Relaxed structures from a DFT study of the etch step (*Si)SiH2Cl → *SiCl + SiH2(g) (SiH2 leaving) on Si(111), with one H on each top Si atom

They can include metastable forms, forms that only their symmetry keeps from distorting, and reference structures, such as a clean host or a free molecule. Many lattices were held, and may come from another functional. Learned potentials proposed many of the starting structures, and made any amorphous part.

A slab (1 Cl, 19 H and 55 Si atoms), relaxed in r2SCAN+rVV10 with the first 27 atoms held:
75
Lattice="11.531 0 0 -5.7655 9.9861 0 0 0 25" pbc="T T F"
H 1.922 1.11 6
H 5.765 1.11 6
H 9.609 1.11 6
H 0 4.438 6
H 3.844 4.438 6
H 7.687 4.438 6
H -1.922 7.767 6
H 1.922 7.767 6
H 5.766 7.767 6
Si 1.922 1.11 7.496
Si 5.765 1.11 7.496
Si 9.609 1.11 7.496
Si 0 4.438 7.496
Si 3.844 4.438 7.496
Si 7.687 4.438 7.496
Si -1.922 7.767 7.496
Si 1.922 7.767 7.496
Si 5.766 7.767 7.496
Si 0 0 8.28
Si 3.844 0 8.28
Si 7.687 0 8.28
Si -1.922 3.329 8.28
Si 1.922 3.329 8.28
Si 5.766 3.329 8.28
Si -3.844 6.657 8.28
Si 0 6.657 8.28
Si 3.844 6.657 8.28
Si 0 -0.001 10.627
Si 3.844 0.005 10.63
Si 7.689 0 10.628
Si -1.922 3.329 10.628
Si 1.925 3.327 10.631
Si 5.763 3.326 10.63
Si -3.841 6.655 10.624
Si 0 6.657 10.626
Si 3.846 6.656 10.628
Si 0.001 2.219 11.412
Si 3.845 2.22 11.435
Si 7.688 2.219 11.413
Si -1.92 5.547 11.416
Si 1.922 5.548 11.411
Si 5.77 5.546 11.409
Si -3.842 8.873 11.406
Si 0 8.876 11.41
Si 3.845 8.875 11.412
Si 0.001 2.216 13.761
Si 3.843 2.212 13.797
Si 7.688 2.218 13.763
Si -1.919 5.547 13.769
Si 1.923 5.549 13.761
Si 5.768 5.546 13.759
Si -3.842 8.872 13.752
Si 0.001 8.876 13.758
Si 3.845 8.877 13.763
Si 1.911 1.095 14.531
Si 5.776 1.102 14.535
Si 9.611 1.11 14.524
Si 0.005 4.434 14.528
Si 3.845 4.444 14.539
Si 7.69 4.436 14.528
Si -1.92 7.769 14.523
Si 1.923 7.769 14.522
Si 5.768 7.766 14.518
H 1.872 1.054 16.021
H 5.803 1.078 16.028
H 9.611 1.111 16.019
H 0.008 4.431 16.024
H 7.69 4.433 16.024
H -1.919 7.783 16.018
H 1.918 7.774 16.017
H 5.77 7.767 16.014
Si 3.869 4.607 16.886
H 5.153 5.171 17.367
H 2.762 5.465 17.374
Cl 3.649 2.759 17.778

A slab (1 Cl, 19 H and 55 Si atoms), relaxed in r2SCAN+rVV10 with the first 27 atoms held:
75
Lattice="11.531 0 0 -5.7655 9.9861 0 0 0 25" pbc="T T F"
H 1.922 1.11 6
H 5.765 1.11 6
H 9.609 1.11 6
H 0 4.438 6
H 3.844 4.438 6
H 7.687 4.438 6
H -1.922 7.767 6
H 1.922 7.767 6
H 5.766 7.767 6
Si 1.922 1.11 7.496
Si 5.765 1.11 7.496
Si 9.609 1.11 7.496
Si 0 4.438 7.496
Si 3.844 4.438 7.496
Si 7.687 4.438 7.496
Si -1.922 7.767 7.496
Si 1.922 7.767 7.496
Si 5.766 7.767 7.496
Si 0 0 8.28
Si 3.844 0 8.28
Si 7.687 0 8.28
Si -1.922 3.329 8.28
Si 1.922 3.329 8.28
Si 5.766 3.329 8.28
Si -3.844 6.657 8.28
Si 0 6.657 8.28
Si 3.844 6.657 8.28
Si 1.919 3.326 10.625
Si 5.768 3.344 10.636
Si 9.608 3.328 10.626
Si 7.672 6.649 10.637
Si -0.005 6.661 10.622
Si 3.858 6.652 10.637
Si -1.919 9.977 10.621
Si 1.921 9.984 10.625
Si 5.765 9.985 10.625
Si -0.001 2.217 11.412
Si 3.848 2.213 11.386
Si 7.686 2.217 11.405
Si -1.925 5.549 11.402
Si 1.922 5.551 11.392
Si -3.842 8.873 11.4
Si 0.003 8.875 11.418
Si 3.842 8.875 11.407
Si 5.761 5.545 11.5
Si 3.846 2.186 13.73
Si 7.693 2.218 13.75
Si -1.92 5.55 13.745
Si 1.896 5.565 13.738
Si -3.84 8.878 13.741
Si 0 2.218 13.761
Si 0 8.875 13.771
Si 3.846 8.882 13.752
Si 5.792 5.564 13.918
Si 3.811 4.415 14.435
Si 1.921 1.103 14.515
Si 5.775 1.112 14.526
Si 9.609 1.109 14.52
Si -0.006 4.437 14.518
Si -1.927 7.764 14.521
Si 1.93 7.774 14.531
Si 7.734 4.412 14.564
Si 5.77 7.821 14.564
H 1.938 1.096 16.008
H 5.76 1.126 16.02
H 9.604 1.112 16.014
H 7.875 4.345 16.044
H -0.004 4.452 16.011
H -1.943 7.755 16.015
H 1.933 7.755 16.026
H 5.787 7.984 16.043
Cl 3.516 4.216 16.578
Si 5.398 5.375 17.519
H 4.443 6.149 18.407
H 5.593 4.218 18.479
